Relaxed structures from a DFT study of the etch step *AlCl + *OH + HF(g) + HF(g) → *AlCl-F + HF(g) + H2O(g) (HF turning OH into H2O, with a second HF as the proton's relay) on chlorinated α-Al2O3(0001), with 5.1 terminal Cl and 5.1 bridging OH per nm²

They can include metastable forms, forms that only their symmetry keeps from distorting, and reference structures, such as a clean host or a free molecule. Many lattices were held, and may come from another functional. Learned potentials proposed many of the starting structures, and made any amorphous part.

A slab (56 Al, 14 Cl, 1 F, 13 H and 83 O atoms), relaxed in r2SCAN+rVV10 with the first 49 atoms held:
167
Lattice="12.5758 0 0 -6.2879 10.891 0 0 0 27.5" pbc="T T F"
Cl 7.96 1.45 6
Cl 3.47 3 6
Cl -1.04 4.54 6
Cl 7.07 6.11 6
Cl 2.56 7.67 6
Cl -1.93 9.22 6
Cl 6.16 10.78 6
H 1.76 1.19 7.83
H 9.84 2.75 7.83
H 5.35 4.3 7.83
H 0.86 5.86 7.83
H -3.63 7.42 7.83
H 4.45 8.97 7.83
H -0.04 10.53 7.83
Al 7.94 1.53 8.09
Al 3.45 3.08 8.09
Al -1.05 4.63 8.09
Al 7.04 6.19 8.09
Al 2.55 7.75 8.09
Al -1.94 9.3 8.09
Al 6.14 10.86 8.09
O 1.21 1.09 8.63
O 9.3 2.65 8.63
O 4.8 4.2 8.63
O 0.31 5.76 8.63
O -4.18 7.31 8.63
O 3.91 8.87 8.63
O -0.59 10.42 8.63
O 10.99 0.62 8.8
O 3.78 1.53 8.83
O 6.5 2.18 8.8
O -0.71 3.09 8.83
O 2 3.74 8.8
O 7.38 4.65 8.83
O -2.49 5.29 8.8
O 2.89 6.2 8.83
O 5.6 6.85 8.8
O -1.6 7.76 8.83
O 1.11 8.4 8.8
O 6.48 9.31 8.83
O -3.38 9.96 8.8
O 1.99 10.87 8.83
Al 5.34 1.13 9.64
Al 0.85 2.68 9.64
Al 8.93 4.24 9.64
Al 4.44 5.79 9.64
Al -0.05 7.35 9.64
Al -4.54 8.91 9.64
Al 3.54 10.46 9.64
Al 2.736 0.518 9.988
Al 10.821 2.075 9.984
Al 6.327 3.634 9.983
Al 1.834 5.188 9.984
Al -2.655 6.744 9.984
Al 5.432 8.298 9.986
Al 0.938 9.853 9.984
O 4.311 0.08 10.881
O 6.746 0.549 10.907
O 9.613 0.96 10.915
O -0.183 1.634 10.88
O 2.252 2.102 10.909
O 5.12 2.522 10.921
O 7.901 3.191 10.872
O 10.339 3.66 10.909
O 0.626 4.074 10.923
O 3.408 4.746 10.876
O 5.846 5.214 10.908
O 8.711 5.631 10.923
O -1.082 6.304 10.879
O 1.354 6.77 10.91
O 4.22 7.186 10.923
O 7.006 7.858 10.881
O -3.134 8.326 10.912
O -0.27 8.744 10.923
O 2.513 9.412 10.877
O 4.951 9.88 10.912
O -4.76 10.299 10.923
Al 12.565 0.002 11.739
Al 8.075 1.56 11.717
Al 3.575 3.116 11.734
Al -0.912 4.673 11.737
Al 7.172 6.226 11.735
Al 2.678 7.782 11.738
Al -1.808 9.338 11.741
Al 5.406 1.029 12.242
Al 0.913 2.584 12.243
Al 9.002 4.14 12.238
Al 4.503 5.705 12.235
Al 0.015 7.254 12.243
Al -4.471 8.808 12.244
Al 3.615 10.359 12.238
O 8.357 0.06 13.044
O 11.224 0.486 13.067
O 1.088 0.953 13.102
O 3.866 1.63 13.05
O 6.739 2.05 13.066
O 9.18 2.496 13.073
O -0.628 3.181 13.058
O 2.236 3.6 13.066
O 4.667 4.072 13.087
O 7.46 4.731 13.05
O -2.254 5.155 13.068
O 0.182 5.621 13.099
O 2.964 6.293 13.053
O 5.836 6.708 13.065
O 8.275 7.173 13.105
O -1.522 7.851 13.06
O 1.342 8.267 13.068
O 3.782 8.73 13.101
O 6.564 9.403 13.057
O -3.147 9.823 13.069
O -0.706 10.291 13.099
Al 2.666 0.513 14.009
Al 10.744 2.069 13.994
Al 6.223 3.635 13.971
Al 1.753 5.179 13.998
Al -2.729 6.735 14.006
Al 5.356 8.29 14.002
Al 0.861 9.847 14.003
Al 8.147 1.446 14.291
Al 3.643 3.019 14.331
Al -0.856 4.573 14.335
Al 7.244 6.13 14.33
Al 2.752 7.683 14.334
Al -1.741 9.254 14.34
Al -6.231 10.799 14.334
O 9.681 1.062 15.144
O 5.208 2.624 15.133
O 4.307 7.262 15.149
O 6.996 0.432 15.179
O 2.487 1.972 15.179
F 7.826 3.05 15.248
O -2.024 3.524 15.18
O 0.698 4.164 15.151
O 6.1 5.064 15.169
O 8.786 5.7 15.164
O 1.589 6.635 15.177
O -2.899 8.193 15.184
O -0.188 8.835 15.158
O 5.18 9.75 15.177
O -4.681 10.388 15.157
O 3.279 4.611 15.344
O -1.219 6.169 15.344
O 6.873 7.722 15.347
O 2.383 9.28 15.348
O -2.09 10.859 15.331
O -0.319 1.502 15.35
Al 5.572 1.111 15.914
Al 1.043 2.621 15.894
Al 9.102 4.153 15.916
Al 4.653 5.714 15.888
Al 0.145 7.284 15.89
Al -4.344 8.845 15.9
Al 3.737 10.407 15.889
H -1.762 6.061 16.146
H 1.838 9.173 16.15
H 11.718 1.392 16.156
H 2.743 4.502 16.151
H 6.336 7.61 16.153
H -2.599 10.753 16.156
Cl 5.378 1.053 17.989
Cl 1.027 2.71 17.977
Cl 9.038 4.139 17.987
Cl 4.629 5.786 17.971
Cl 0.114 7.332 17.976
Cl -4.397 8.89 17.984
Cl 3.724 10.506 17.972

A slab (56 Al, 14 Cl, 1 F, 13 H and 83 O atoms), relaxed in r2SCAN+rVV10 with the first 49 atoms held:
167
Lattice="12.5758 0 0 -6.2879 10.891 0 0 0 27.5" pbc="T T F"
Cl 7.958 1.451 6
Cl 3.473 2.996 6
Cl -1.035 4.543 6
Cl 7.07 6.114 6
Cl 2.557 7.667 6
Cl -1.926 9.218 6
Cl 6.163 10.778 6
H 1.761 1.189 7.833
H 9.84 2.75 7.829
H 5.354 4.301 7.833
H 0.86 5.86 7.831
H -3.632 7.416 7.831
H 4.453 8.972 7.831
H -0.038 10.528 7.832
Al 7.937 1.525 8.087
Al 3.446 3.079 8.087
Al -1.046 4.635 8.087
Al 7.04 6.192 8.087
Al 2.547 7.748 8.087
Al -1.944 9.303 8.087
Al 6.141 10.86 8.087
O 1.212 1.088 8.631
O 9.296 2.645 8.631
O 4.805 4.2 8.631
O 0.312 5.756 8.629
O -4.177 7.312 8.631
O 3.905 8.868 8.629
O -0.585 10.424 8.63
O 10.987 0.624 8.8
O 3.785 1.535 8.829
O 6.496 2.179 8.801
O -0.706 3.09 8.828
O 2.005 3.735 8.8
O 7.377 4.646 8.828
O -2.487 5.291 8.801
O 2.886 6.202 8.827
O 5.598 6.847 8.8
O -1.605 7.758 8.828
O 1.106 8.403 8.801
O 6.479 9.314 8.828
O -3.385 9.959 8.801
O 1.988 10.87 8.827
Al 5.338 1.126 9.641
Al 0.847 2.682 9.64
Al 8.931 4.238 9.641
Al 4.44 5.794 9.639
Al -0.051 7.349 9.64
Al -4.543 8.906 9.64
Al 3.542 10.462 9.64
Al 2.734 0.52 9.986
Al 10.82 2.076 9.983
Al 6.325 3.633 9.982
Al 1.835 5.188 9.984
Al -2.656 6.744 9.985
Al 5.43 8.299 9.984
Al 0.937 9.855 9.984
O 4.309 0.08 10.879
O 6.745 0.549 10.909
O 9.612 0.961 10.915
O -0.183 1.635 10.879
O 2.252 2.103 10.909
O 5.119 2.521 10.923
O 7.9 3.192 10.873
O 10.339 3.66 10.908
O 0.626 4.076 10.922
O 3.408 4.748 10.875
O 5.845 5.215 10.908
O 8.711 5.631 10.922
O -1.083 6.304 10.879
O 1.353 6.77 10.909
O 4.219 7.188 10.921
O 7.004 7.858 10.878
O -3.136 8.325 10.912
O -0.272 8.744 10.922
O 2.512 9.414 10.876
O 4.95 9.881 10.91
O -4.762 10.298 10.922
Al 12.565 0.003 11.737
Al 8.075 1.562 11.717
Al 3.575 3.116 11.734
Al -0.912 4.673 11.737
Al 7.171 6.226 11.734
Al 2.677 7.783 11.737
Al -1.81 9.339 11.739
Al 5.406 1.032 12.242
Al 0.914 2.585 12.243
Al 9.001 4.14 12.238
Al 4.502 5.705 12.235
Al 0.015 7.255 12.242
Al -4.472 8.809 12.243
Al 3.614 10.361 12.237
O 8.357 0.062 13.044
O 11.224 0.487 13.065
O 1.087 0.954 13.101
O 3.866 1.631 13.05
O 6.739 2.051 13.068
O 9.179 2.498 13.074
O -0.627 3.182 13.057
O 2.236 3.601 13.067
O 4.666 4.073 13.089
O 7.459 4.732 13.051
O -2.254 5.155 13.068
O 0.182 5.622 13.1
O 2.963 6.294 13.052
O 5.835 6.71 13.063
O 8.274 7.174 13.103
O -1.523 7.851 13.059
O 1.342 8.268 13.067
O 3.781 8.732 13.099
O 6.563 9.404 13.055
O -3.148 9.824 13.067
O -0.707 10.292 13.097
Al 2.666 0.514 14.008
Al 10.744 2.07 13.994
Al 6.223 3.636 13.973
Al 1.754 5.181 13.999
Al -2.729 6.736 14.006
Al 5.355 8.292 14
Al 0.86 9.849 14.001
Al 8.147 1.447 14.292
Al 3.644 3.021 14.333
Al -0.855 4.575 14.336
Al 7.243 6.132 14.329
Al 2.751 7.686 14.333
Al -1.742 9.254 14.338
Al -6.231 10.8 14.332
O 9.681 1.063 15.143
O 5.208 2.623 15.137
O 4.305 7.265 15.145
O 6.996 0.433 15.179
O 2.487 1.973 15.179
O -2.023 3.525 15.178
O 0.7 4.165 15.152
O 6.099 5.065 15.168
O 8.786 5.702 15.16
O 1.589 6.637 15.177
O -2.9 8.194 15.183
O -0.188 8.837 15.155
O 5.18 9.75 15.174
O -4.682 10.389 15.154
O -0.319 1.503 15.348
F 7.829 3.051 15.257
O 3.282 4.614 15.349
O -1.219 6.17 15.346
O 6.873 7.723 15.346
O 2.383 9.282 15.348
O -2.094 10.859 15.323
Al 5.568 1.105 15.913
Al 1.043 2.621 15.893
Al 9.106 4.159 15.917
Al 4.656 5.72 15.887
Al 0.144 7.288 15.89
Al -4.344 8.847 15.899
Al 3.738 10.408 15.887
H -1.759 6.062 16.15
H 1.837 9.177 16.149
H -2.601 10.752 16.15
H 11.72 1.392 16.155
H 2.743 4.506 16.154
H 6.337 7.611 16.153
Cl 5.359 0.998 17.984
Cl 1.027 2.696 17.977
Cl 9.074 4.18 17.989
Cl 4.661 5.823 17.969
Cl 0.108 7.349 17.974
Cl -4.4 8.9 17.982
Cl 3.735 10.509 17.97
